Relaxed structures: Pna21 ZnSiN2(010) on Fm-3m CaF2(110)

3 cells of ZnSiN2(010) on 4 of CaF2(110), with [100] along [001]; the film is strained by +3.8% and +1.9% in the plane and −1.7% along its normal. The learned potential PET-MAD placed the film on the substrate, for up to three pairs of terminations. DFT then relaxed up to 6 Å on each side of the interface, with the rest of the substrate held and the rest of the film rigid, and the same atoms of each slab alone.

The interface (40 Ca, 80 F, 72 N, 36 Si and 36 Zn atoms), relaxed in r2SCAN+rVV10:
264
Lattice="0 5.4269 0 -15.3495 0 0 0 0 50.4" pbc="T T F"
F -15.347 1.426 6.99
F -11.509 1.426 6.99
F -7.672 1.426 6.99
F -3.835 1.426 6.99
F -15.346 4 6.998
F -11.509 4 6.998
F -7.671 4 6.998
F -3.834 4 6.998
Ca -13.428 2.713 7.177
Ca -9.591 2.713 7.177
Ca -5.753 2.713 7.177
Ca -1.916 2.713 7.177
Ca -11.511 0 8.849
Ca -7.673 0 8.849
Ca -3.836 0 8.849
Ca 0.001 0 8.849
F -13.429 1.349 8.952
F -9.591 1.349 8.952
F -5.754 1.349 8.952
F -1.917 1.349 8.952
F -13.428 4.078 8.954
F -9.591 4.078 8.954
F -5.754 4.078 8.954
F -1.916 4.078 8.954
F -11.511 1.355 10.835
F -7.673 1.355 10.835
F -3.836 1.355 10.835
F 0.001 1.355 10.835
F -11.511 4.071 10.836
F -7.674 4.071 10.836
F -3.836 4.071 10.836
F 0.001 4.071 10.836
Ca -13.43 2.713 10.871
Ca -9.593 2.713 10.871
Ca -5.755 2.713 10.871
Ca -1.918 2.713 10.871
Ca -11.512 0 12.765
Ca -7.675 0 12.765
Ca -3.837 0 12.765
Ca 0 0 12.765
F -13.431 1.357 12.765
F -9.593 1.357 12.765
F -5.756 1.357 12.765
F -1.919 1.357 12.765
F -13.431 4.07 12.765
F -9.593 4.07 12.765
F -5.756 4.07 12.765
F -1.919 4.07 12.765
F -11.512 1.357 14.684
F -7.675 1.357 14.684
F -3.837 1.357 14.684
F 0 1.357 14.684
Ca -13.431 2.713 14.684
Ca -9.593 2.713 14.684
Ca -5.756 2.713 14.684
Ca -1.919 2.713 14.684
F -11.512 4.07 14.684
F -7.675 4.07 14.684
F -3.837 4.07 14.684
F 0 4.07 14.684
Ca -11.512 0 16.603
Ca -7.675 0 16.603
Ca -3.837 0 16.603
Ca 0 0 16.603
F -13.431 1.357 16.603
F -9.593 1.357 16.603
F -5.756 1.357 16.603
F -1.919 1.357 16.603
F -13.431 4.07 16.603
F -9.593 4.07 16.603
F -5.756 4.07 16.603
F -1.919 4.07 16.603
F -11.512 1.357 18.521
F -7.675 1.357 18.521
F -3.837 1.357 18.521
F 0 1.357 18.521
Ca -13.431 2.713 18.521
Ca -9.593 2.713 18.521
Ca -5.756 2.713 18.521
Ca -1.919 2.713 18.521
F -11.512 4.07 18.521
F -7.675 4.07 18.521
F -3.837 4.07 18.521
F 0 4.07 18.521
Ca -3.837 0.015 20.416
F -13.389 1.339 20.418
F -1.916 1.309 20.366
F -5.78 1.413 20.418
F -1.881 4.028 20.431
F -9.574 4.11 20.401
F -5.791 4.126 20.396
Ca 0.001 5.394 20.402
Ca -11.52 0.012 20.451
F -9.62 1.411 20.479
F -13.447 4.043 20.475
Ca -7.672 0.125 20.578
F -15.33 1.326 22.158
F -3.858 1.435 22.166
F -7.63 2.071 22.304
Ca -1.88 2.599 22.3
Ca -9.725 2.863 22.296
Ca -5.546 2.892 22.275
F -11.557 1.41 22.407
Ca -13.499 2.646 22.391
F -3.629 4.11 22.401
F -0.006 4.036 22.525
F -11.637 4.105 22.458
F -9.048 5.04 22.824
F -6.123 5.06 22.895
F -2.003 1.078 23.874
Ca -10.905 0.071 24.176
Ca -4.079 0.053 24.182
Ca -0.111 0.01 24.303
Ca -7.46 0.958 24.312
F -14.105 1.722 24.344
F -9.558 1.832 24.337
F -5.402 1.85 24.305
F -2.325 4.21 24.855
F -7.68 4.305 24.985
F -12.81 4.511 24.998
N -5.218 4.193 26.048
N -10.396 4.201 26.073
N -0.104 4.052 26.173
Zn -14.493 2.396 26.416
Si -1.741 3.822 26.43
Si -12.022 3.94 26.442
Si -6.848 3.897 26.383
N -12.538 2.326 26.529
N -7.476 2.275 26.477
N -2.416 2.261 26.525
Zn -9.485 2.525 26.475
Zn -4.359 2.501 26.482
N -7.472 5.005 27.602
N -2.376 4.985 27.587
Zn -9.543 4.943 27.737
N -12.603 5.04 27.663
Si -1.873 1.247 27.805
Si -12.086 1.302 27.828
Si -6.98 1.272 27.813
Zn -14.656 4.894 27.787
Zn -4.428 4.93 27.751
N -0.103 1.357 27.946
N -10.317 1.393 27.963
N -5.222 1.387 27.959
N -2.662 1.934 29.227
N -12.897 1.976 29.233
N -7.774 1.965 29.214
Zn -6.981 3.886 29.345
Zn -1.873 3.865 29.343
Si -14.659 2.048 29.357
Si -9.532 2.065 29.37
Si -4.417 2.052 29.369
Zn -12.1 3.893 29.357
N -15.148 3.751 29.509
N -10.014 3.772 29.496
N -4.901 3.763 29.496
N -15.148 1.032 30.719
N -10.028 1.044 30.723
N -4.918 1.036 30.723
Zn -12.105 1.176 30.903
Zn -6.983 1.176 30.9
Zn -1.863 1.168 30.904
Si -14.659 4.758 30.871
Si -9.539 4.768 30.871
Si -4.422 4.762 30.871
N -12.9 4.687 31.035
N -7.779 4.686 31.029
N -2.665 4.677 31.027
N -10.337 4.064 32.261
N -5.22 4.064 32.261
N -0.104 4.064 32.261
Zn -14.666 2.14 32.405
Zn -9.55 2.14 32.405
Zn -4.433 2.14 32.405
Si -12.099 3.988 32.418
Si -6.982 3.988 32.418
Si -1.866 3.988 32.418
N -12.587 2.284 32.577
N -7.47 2.284 32.577
N -2.354 2.284 32.577
N -12.589 4.999 33.785
N -7.473 4.999 33.785
N -2.356 4.999 33.785
Si -12.099 1.275 33.945
Si -6.983 1.275 33.945
Si -1.866 1.275 33.945
Zn -14.667 4.854 33.957
Zn -9.55 4.854 33.957
Zn -4.434 4.854 33.957
N -10.337 1.351 34.102
N -5.221 1.351 34.102
N -0.104 1.351 34.102
N -12.895 1.975 35.33
N -7.779 1.975 35.33
N -2.662 1.975 35.33
Si -14.657 2.05 35.487
Si -9.541 2.05 35.487
Si -4.424 2.05 35.487
Zn -12.107 3.896 35.474
Zn -6.99 3.896 35.474
Zn -1.874 3.896 35.474
N -15.146 3.753 35.647
N -10.029 3.753 35.647
N -4.913 3.753 35.647
N -15.146 1.039 36.854
N -10.03 1.039 36.854
N -4.913 1.039 36.854
Zn -12.106 1.183 37.026
Zn -6.99 1.183 37.026
Zn -1.873 1.183 37.026
Si -14.657 4.763 37.013
Si -9.54 4.763 37.013
Si -4.424 4.763 37.013
N -12.894 4.687 37.171
N -7.778 4.687 37.171
N -2.661 4.687 37.171
N -10.337 4.064 38.4
N -5.22 4.064 38.4
N -0.104 4.064 38.4
Zn -14.656 2.146 38.53
Zn -9.539 2.146 38.53
Zn -4.423 2.146 38.53
Si -12.099 3.99 38.561
Si -6.982 3.99 38.561
Si -1.866 3.99 38.561
N -12.582 2.286 38.706
N -7.465 2.286 38.706
N -2.349 2.286 38.706
N -12.579 4.994 39.931
N -7.463 4.994 39.931
N -2.346 4.994 39.931
Zn -14.651 4.881 40.044
Zn -9.535 4.881 40.044
Zn -4.418 4.881 40.044
Si -12.091 1.273 40.067
Si -6.975 1.273 40.067
Si -1.858 1.273 40.067
N -10.328 1.374 40.219
N -5.211 1.374 40.219
N -0.095 1.374 40.219
N -12.885 1.96 41.471
N -7.768 1.96 41.471
N -2.652 1.96 41.471
Si -14.64 2.041 41.641
Si -9.524 2.041 41.641
Si -4.407 2.041 41.641
Zn -12.08 3.819 41.716
Zn -6.963 3.819 41.716
Zn -1.847 3.819 41.716
N -15.163 3.725 41.825
N -10.046 3.725 41.825
N -4.93 3.725 41.825
Si -14.43 4.915 42.83
Si -9.313 4.915 42.83
Si -4.197 4.915 42.83
N -15.171 1.004 42.933
N -10.054 1.004 42.933
N -4.938 1.004 42.933
Zn -11.976 0.896 42.991
Zn -6.859 0.896 42.991
Zn -1.743 0.896 42.991
N -12.884 4.684 43.3
N -7.767 4.684 43.3
N -2.651 4.684 43.3

The strained slab of Pna21 ZnSiN2(010) alone (72 N, 36 Si and 36 Zn atoms), relaxed in r2SCAN+rVV10:
144
Lattice="0 5.4269 0 -15.3495 0 0 0 0 30.24" pbc="T T F"
N -10.321 4.097 6.538
N -5.205 4.097 6.538
N -0.088 4.097 6.538
Zn -14.549 2.439 6.836
Zn -9.432 2.439 6.837
Zn -4.316 2.439 6.836
N -12.615 2.359 6.906
N -7.498 2.359 6.906
N -2.382 2.359 6.906
Si -11.875 3.874 6.989
Si -6.759 3.874 6.989
Si -1.642 3.874 6.989
N -12.607 5.059 8.005
N -7.491 5.059 8.005
N -2.374 5.059 8.005
Zn -14.64 4.965 8.116
Zn -9.524 4.965 8.116
Zn -4.407 4.965 8.116
Si -12.089 1.316 8.19
Si -6.973 1.316 8.19
Si -1.856 1.316 8.19
N -10.335 1.394 8.367
N -5.219 1.393 8.366
N -0.102 1.394 8.366
N -12.892 1.98 9.616
N -7.775 1.98 9.616
N -2.659 1.98 9.616
Si -14.654 2.079 9.766
Si -9.538 2.079 9.766
Si -4.421 2.079 9.766
Zn -12.095 3.892 9.788
Zn -6.979 3.893 9.788
Zn -1.862 3.893 9.788
N -15.14 3.783 9.907
N -10.023 3.783 9.907
N -4.907 3.784 9.908
N -15.145 1.064 11.128
N -10.029 1.063 11.128
N -4.912 1.064 11.128
Zn -12.099 1.201 11.3
Zn -6.982 1.201 11.3
Zn -1.866 1.201 11.3
Si -14.66 4.788 11.272
Si -9.544 4.788 11.272
Si -4.427 4.789 11.273
N -12.899 4.713 11.435
N -7.783 4.713 11.435
N -2.666 4.713 11.435
N -10.338 4.091 12.665
N -5.221 4.091 12.665
N -0.105 4.091 12.665
Zn -14.667 2.167 12.809
Zn -9.551 2.167 12.809
Zn -4.434 2.167 12.809
Si -12.1 4.015 12.823
Si -6.983 4.015 12.823
Si -1.867 4.015 12.823
N -12.588 2.311 12.981
N -7.471 2.311 12.981
N -2.355 2.311 12.981
N -12.59 5.026 14.189
N -7.474 5.026 14.189
N -2.357 5.026 14.189
Si -12.1 1.302 14.349
Si -6.984 1.302 14.349
Si -1.867 1.302 14.349
Zn -14.668 4.881 14.362
Zn -9.551 4.881 14.362
Zn -4.435 4.881 14.362
N -10.338 1.378 14.506
N -5.222 1.378 14.506
N -0.105 1.378 14.506
N -12.896 2.002 15.734
N -7.78 2.002 15.734
N -2.663 2.002 15.734
Si -14.658 2.077 15.892
Si -9.542 2.077 15.892
Si -4.425 2.077 15.892
Zn -12.108 3.923 15.878
Zn -6.991 3.923 15.878
Zn -1.875 3.923 15.878
N -15.147 3.78 16.051
N -10.03 3.78 16.051
N -4.914 3.78 16.051
N -15.147 1.066 17.259
N -10.03 1.066 17.259
N -4.914 1.066 17.259
Zn -12.107 1.21 17.431
Zn -6.991 1.21 17.431
Zn -1.874 1.21 17.431
Si -14.658 4.79 17.418
Si -9.541 4.79 17.418
Si -4.425 4.79 17.418
N -12.895 4.714 17.575
N -7.779 4.714 17.575
N -2.662 4.714 17.575
N -10.338 4.091 18.804
N -5.221 4.091 18.804
N -0.105 4.091 18.804
Zn -14.657 2.174 18.935
Zn -9.54 2.174 18.935
Zn -4.424 2.174 18.935
Si -12.1 4.017 18.965
Si -6.983 4.017 18.965
Si -1.867 4.017 18.965
N -12.583 2.313 19.111
N -7.466 2.313 19.111
N -2.35 2.313 19.111
N -12.58 5.021 20.335
N -7.464 5.021 20.335
N -2.347 5.021 20.335
Zn -14.652 4.908 20.449
Zn -9.536 4.908 20.449
Zn -4.419 4.908 20.449
Si -12.092 1.301 20.471
Si -6.976 1.301 20.471
Si -1.859 1.301 20.471
N -10.329 1.401 20.623
N -5.212 1.401 20.623
N -0.096 1.401 20.623
N -12.886 1.987 21.875
N -7.769 1.987 21.875
N -2.653 1.987 21.875
Si -14.641 2.068 22.046
Si -9.525 2.068 22.046
Si -4.408 2.068 22.046
Zn -12.081 3.847 22.12
Zn -6.964 3.847 22.12
Zn -1.848 3.847 22.12
N -15.164 3.752 22.229
N -10.047 3.752 22.229
N -4.931 3.752 22.229
Si -14.431 4.943 23.234
Si -9.314 4.943 23.234
Si -4.198 4.943 23.234
N -15.172 1.032 23.337
N -10.055 1.032 23.337
N -4.939 1.032 23.337
Zn -11.977 0.923 23.396
Zn -6.86 0.923 23.396
Zn -1.744 0.923 23.396
N -12.885 4.711 23.705
N -7.768 4.711 23.705
N -2.652 4.711 23.705

The interface (40 Ca, 80 F, 72 N, 36 Si and 36 Zn atoms), relaxed in r2SCAN+rVV10:
264
Lattice="0 5.4269 0 -15.3495 0 0 0 0 50.4" pbc="T T F"
F -15.347 1.426 6.931
F -11.509 1.426 6.931
F -7.672 1.426 6.931
F -3.835 1.426 6.931
F -15.346 4 6.939
F -11.509 4 6.939
F -7.671 4 6.939
F -3.834 4 6.939
Ca -13.428 2.713 7.119
Ca -9.591 2.713 7.119
Ca -5.753 2.713 7.119
Ca -1.916 2.713 7.119
Ca -11.511 0 8.79
Ca -7.673 0 8.79
Ca -3.836 0 8.79
Ca 0.001 0 8.79
F -13.429 1.349 8.894
F -9.591 1.349 8.894
F -5.754 1.349 8.894
F -1.917 1.349 8.894
F -13.428 4.078 8.895
F -9.591 4.078 8.895
F -5.754 4.078 8.895
F -1.916 4.078 8.895
F -11.511 1.355 10.777
F -7.673 1.355 10.777
F -3.836 1.355 10.777
F 0.001 1.355 10.777
Ca -13.43 2.713 10.813
Ca -9.593 2.713 10.813
Ca -5.755 2.713 10.813
Ca -1.918 2.713 10.813
F -11.511 4.071 10.778
F -7.674 4.071 10.778
F -3.836 4.071 10.778
F 0.001 4.071 10.778
Ca -11.512 0 12.707
Ca -7.675 0 12.707
Ca -3.837 0 12.707
Ca 0 0 12.707
F -13.431 1.357 12.707
F -9.593 1.357 12.707
F -5.756 1.357 12.707
F -1.919 1.357 12.707
F -13.431 4.07 12.707
F -9.593 4.07 12.707
F -5.756 4.07 12.707
F -1.919 4.07 12.707
F -11.512 1.357 14.626
F -7.675 1.357 14.626
F -3.837 1.357 14.626
F 0 1.357 14.626
Ca -13.431 2.713 14.626
Ca -9.593 2.713 14.626
Ca -5.756 2.713 14.626
Ca -1.919 2.713 14.626
F -11.512 4.07 14.626
F -7.675 4.07 14.626
F -3.837 4.07 14.626
F 0 4.07 14.626
Ca -11.512 0 16.544
Ca -7.675 0 16.544
Ca -3.837 0 16.544
Ca 0 0 16.544
F -13.431 1.357 16.544
F -9.593 1.357 16.544
F -5.756 1.357 16.544
F -1.919 1.357 16.544
F -13.431 4.07 16.544
F -9.593 4.07 16.544
F -5.756 4.07 16.544
F -1.919 4.07 16.544
F -11.512 1.357 18.463
F -7.675 1.357 18.463
F -3.837 1.357 18.463
F 0 1.357 18.463
Ca -13.431 2.713 18.463
Ca -9.593 2.713 18.463
Ca -5.756 2.713 18.463
Ca -1.919 2.713 18.463
F -11.512 4.07 18.463
F -7.675 4.07 18.463
F -3.837 4.07 18.463
F 0 4.07 18.463
Ca -7.668 0.019 20.349
F -9.631 4.099 20.344
F -5.737 4.144 20.295
Ca -3.815 0.015 20.37
F -13.39 1.307 20.396
F -9.517 1.387 20.371
F -5.799 1.425 20.424
F -1.977 1.359 20.408
F -13.477 4.015 20.424
F -1.86 4.055 20.36
Ca -11.533 5.389 20.394
Ca -0.008 5.386 20.401
F -7.692 4.034 22.088
F -3.729 4.068 22.123
F -0.055 1.295 22.223
Ca -9.576 2.758 22.218
Ca -5.722 2.91 22.205
F -11.582 3.846 22.248
F -11.258 1.159 22.337
F -3.957 1.428 22.424
Ca -13.465 2.495 22.375
Ca -1.943 2.638 22.381
F -0.055 3.961 22.449
F -7.684 1.445 22.598
F -5.725 4.722 23.525
F -13.412 0.803 23.833
F -9.397 4.313 23.942
F -1.755 1.084 24.19
Ca -11.549 4.989 24.175
Ca -7.584 0.059 24.299
Ca -3.836 0.2 24.278
Ca -15.31 5.163 24.314
F -13.45 3.73 24.424
F -2.592 3.84 24.38
F -10.697 1.443 24.941
F -5.79 1.435 24.968
N -5.892 3.734 26.247
N -11 3.682 26.264
N -0.637 3.699 26.261
Si -10.406 2.122 26.442
Zn -2.603 3.527 26.39
N -8.698 1.809 26.514
N -3.663 1.807 26.497
Si -5.347 2.159 26.474
Zn -12.928 3.522 26.474
N -13.872 1.752 26.581
Si -0.111 2.213 26.737
Zn -7.774 3.555 26.653
N -11.252 1.181 27.667
N -6.163 1.206 27.691
N -1.071 1.18 27.693
Si -2.843 1.095 27.846
Zn -10.462 4.729 27.825
Zn -5.329 4.758 27.832
Si -12.997 1.057 27.892
Si -7.914 1.105 27.89
Zn -0.193 4.774 27.899
N -3.255 4.808 28.002
N -13.49 4.798 28.062
N -8.396 4.842 28.084
N -3.268 2.109 29.247
N -13.481 2.091 29.28
N -8.378 2.124 29.276
Zn -10.462 1.977 29.415
Zn -5.356 1.989 29.427
Si -12.996 3.802 29.437
Si -2.785 3.817 29.4
Zn -0.213 1.979 29.495
Si -7.894 3.83 29.456
N -11.248 3.893 29.586
N -6.14 3.908 29.58
N -1.022 3.891 29.576
N -13.813 4.511 30.812
N -8.694 4.53 30.829
N -3.576 4.519 30.793
Zn -2.791 1.012 30.937
Zn -12.997 0.998 30.961
Zn -7.891 1.016 30.954
Si -10.454 4.593 30.961
Si -5.336 4.593 30.956
Si -0.22 4.587 30.961
N -10.932 0.871 31.116
N -5.814 0.874 31.116
N -0.707 0.865 31.121
N -10.937 3.581 32.329
N -5.82 3.581 32.329
N -0.703 3.581 32.329
Si -10.447 1.879 32.488
Si -5.331 1.879 32.488
Si -0.214 1.879 32.488
Zn -13.013 3.725 32.501
Zn -7.897 3.725 32.501
Zn -2.78 3.725 32.501
N -13.801 1.803 32.645
N -8.685 1.803 32.645
N -3.568 1.803 32.645
N -11.243 1.179 33.874
N -6.127 1.179 33.874
N -1.011 1.179 33.874
Si -13.005 1.104 34.032
Si -7.889 1.104 34.032
Si -2.772 1.104 34.032
Zn -10.457 4.682 34.018
Zn -5.34 4.682 34.018
Zn -0.224 4.682 34.018
N -13.494 4.827 34.19
N -8.377 4.827 34.19
N -3.261 4.827 34.19
N -13.496 2.114 35.398
N -8.38 2.114 35.398
N -3.263 2.114 35.398
Zn -10.457 1.97 35.571
Zn -5.341 1.97 35.571
Zn -0.224 1.97 35.571
Si -13.006 3.817 35.558
Si -7.89 3.817 35.558
Si -2.773 3.817 35.558
N -11.244 3.894 35.715
N -6.128 3.894 35.715
N -1.011 3.894 35.715
N -13.802 4.518 36.943
N -8.686 4.518 36.943
N -3.569 4.518 36.943
Zn -13.014 1.012 37.087
Zn -7.897 1.012 37.087
Zn -2.781 1.012 37.087
Si -10.448 4.593 37.101
Si -5.331 4.593 37.101
Si -0.215 4.593 37.101
N -10.936 0.868 37.261
N -5.82 0.868 37.261
N -0.703 0.868 37.261
N -10.937 3.581 38.468
N -5.82 3.581 38.468
N -0.703 3.581 38.468
Si -10.448 1.877 38.633
Si -5.332 1.877 38.633
Si -0.215 1.877 38.633
Zn -13.011 3.724 38.63
Zn -7.895 3.724 38.63
Zn -2.778 3.724 38.63
N -13.804 1.81 38.776
N -8.687 1.81 38.776
N -3.571 1.81 38.776
N -11.245 1.186 40.019
N -6.128 1.186 40.019
N -1.012 1.186 40.019
Zn -10.457 4.694 40.106
Zn -5.341 4.694 40.106
Zn -0.224 4.694 40.106
Si -13.004 1.113 40.16
Si -7.888 1.113 40.16
Si -2.771 1.113 40.16
N -13.486 4.824 40.302
N -8.37 4.824 40.302
N -3.253 4.824 40.302
N -13.506 2.121 41.538
N -8.39 2.121 41.538
N -3.273 2.121 41.538
Si -13.036 3.813 41.704
Si -7.92 3.813 41.704
Si -2.803 3.813 41.704
Zn -10.448 2.022 41.799
Zn -5.332 2.022 41.799
Zn -0.215 2.022 41.799
N -11.275 3.87 41.879
N -6.159 3.87 41.879
N -1.042 3.87 41.879
Si -10.381 4.912 42.897
Si -5.264 4.912 42.897
Si -0.148 4.912 42.897
N -13.862 4.582 43.014
N -8.745 4.582 43.014
N -3.629 4.582 43.014
Zn -12.894 0.894 43.102
Zn -7.777 0.894 43.102
Zn -2.661 0.894 43.102
N -11.012 0.924 43.379
N -5.895 0.924 43.379
N -0.779 0.924 43.379

The strained slab of Pna21 ZnSiN2(010) alone (72 N, 36 Si and 36 Zn atoms), relaxed in r2SCAN+rVV10:
144
Lattice="0 5.4269 0 -15.3495 0 0 0 0 30.24" pbc="T T F"
N -10.969 3.613 6.539
N -5.853 3.613 6.539
N -0.736 3.613 6.539
Zn -12.858 3.588 6.814
Zn -7.741 3.588 6.814
Zn -2.625 3.588 6.814
N -13.826 1.84 6.896
N -8.709 1.84 6.896
N -3.593 1.84 6.896
Si -10.345 2.167 7.003
Si -5.229 2.167 7.003
Si -0.112 2.167 7.003
N -11.241 1.126 8.032
N -6.124 1.126 8.032
N -1.008 1.126 8.032
Zn -10.409 4.706 8.119
Zn -5.293 4.706 8.119
Zn -0.176 4.706 8.119
Si -13.003 1.071 8.205
Si -7.887 1.071 8.205
Si -2.77 1.071 8.205
N -13.474 4.805 8.376
N -8.358 4.805 8.376
N -3.241 4.805 8.376
N -13.451 2.083 9.608
N -8.334 2.083 9.608
N -3.218 2.083 9.609
Zn -10.421 1.952 9.804
Zn -5.304 1.951 9.804
Zn -0.188 1.952 9.804
Si -12.973 3.795 9.752
Si -7.856 3.795 9.752
Si -2.74 3.795 9.752
N -11.216 3.869 9.897
N -6.099 3.869 9.897
N -0.983 3.869 9.897
N -13.775 4.494 11.135
N -8.659 4.494 11.135
N -3.542 4.493 11.135
Zn -12.976 0.981 11.282
Zn -7.859 0.981 11.282
Zn -2.743 0.981 11.282
Si -10.418 4.562 11.28
Si -5.302 4.562 11.28
Si -0.185 4.562 11.28
N -10.903 0.839 11.448
N -5.786 0.839 11.448
N -0.67 0.839 11.448
N -10.904 3.555 12.655
N -5.787 3.555 12.655
N -0.671 3.555 12.655
Si -10.415 1.852 12.814
Si -5.298 1.852 12.814
Si -0.182 1.852 12.814
Zn -12.98 3.699 12.827
Zn -7.864 3.699 12.827
Zn -2.748 3.699 12.827
N -13.769 1.776 12.971
N -8.652 1.776 12.971
N -3.536 1.776 12.971
N -11.211 1.153 14.2
N -6.095 1.153 14.2
N -0.978 1.153 14.2
Zn -10.424 4.656 14.344
Zn -5.308 4.656 14.344
Zn -0.191 4.656 14.344
Si -12.973 1.077 14.357
Si -7.856 1.077 14.357
Si -2.74 1.077 14.357
N -13.461 4.8 14.516
N -8.345 4.8 14.516
N -3.228 4.8 14.516
N -13.464 2.088 15.724
N -8.347 2.088 15.724
N -3.231 2.088 15.724
Zn -10.425 1.944 15.897
Zn -5.308 1.944 15.897
Zn -0.192 1.944 15.897
Si -12.974 3.791 15.884
Si -7.857 3.791 15.884
Si -2.741 3.791 15.884
N -11.211 3.867 16.041
N -6.095 3.867 16.041
N -0.979 3.867 16.041
N -13.77 4.491 17.269
N -8.653 4.491 17.269
N -3.537 4.491 17.269
Zn -12.981 0.986 17.413
Zn -7.865 0.986 17.413
Zn -2.748 0.986 17.413
Si -10.415 4.566 17.426
Si -5.299 4.566 17.426
Si -0.182 4.566 17.426
N -10.904 0.842 17.586
N -5.787 0.842 17.586
N -0.671 0.842 17.586
N -10.904 3.555 18.793
N -5.787 3.555 18.793
N -0.671 3.555 18.793
Si -10.415 1.851 18.958
Si -5.299 1.851 18.958
Si -0.182 1.851 18.958
Zn -12.978 3.697 18.956
Zn -7.862 3.697 18.956
Zn -2.745 3.697 18.956
N -13.771 1.784 19.102
N -8.655 1.784 19.102
N -3.538 1.784 19.102
N -11.212 1.16 20.344
N -6.096 1.16 20.344
N -0.979 1.16 20.344
Zn -10.425 4.667 20.431
Zn -5.308 4.667 20.431
Zn -0.192 4.667 20.431
Si -12.972 1.086 20.486
Si -7.855 1.086 20.486
Si -2.739 1.086 20.486
N -13.453 4.798 20.628
N -8.337 4.798 20.628
N -3.22 4.798 20.628
N -13.474 2.095 21.863
N -8.357 2.095 21.863
N -3.241 2.095 21.863
Si -13.004 3.786 22.029
Si -7.887 3.786 22.029
Si -2.771 3.786 22.029
Zn -10.415 1.996 22.125
Zn -5.299 1.996 22.125
Zn -0.183 1.996 22.125
N -11.243 3.843 22.204
N -6.126 3.843 22.204
N -1.01 3.843 22.204
Si -10.348 4.886 23.223
Si -5.232 4.886 23.223
Si -0.115 4.886 23.223
N -13.829 4.556 23.339
N -8.713 4.556 23.339
N -3.596 4.556 23.339
Zn -12.861 0.868 23.428
Zn -7.745 0.868 23.428
Zn -2.628 0.868 23.428
N -10.979 0.897 23.705
N -5.862 0.897 23.705
N -0.746 0.897 23.705
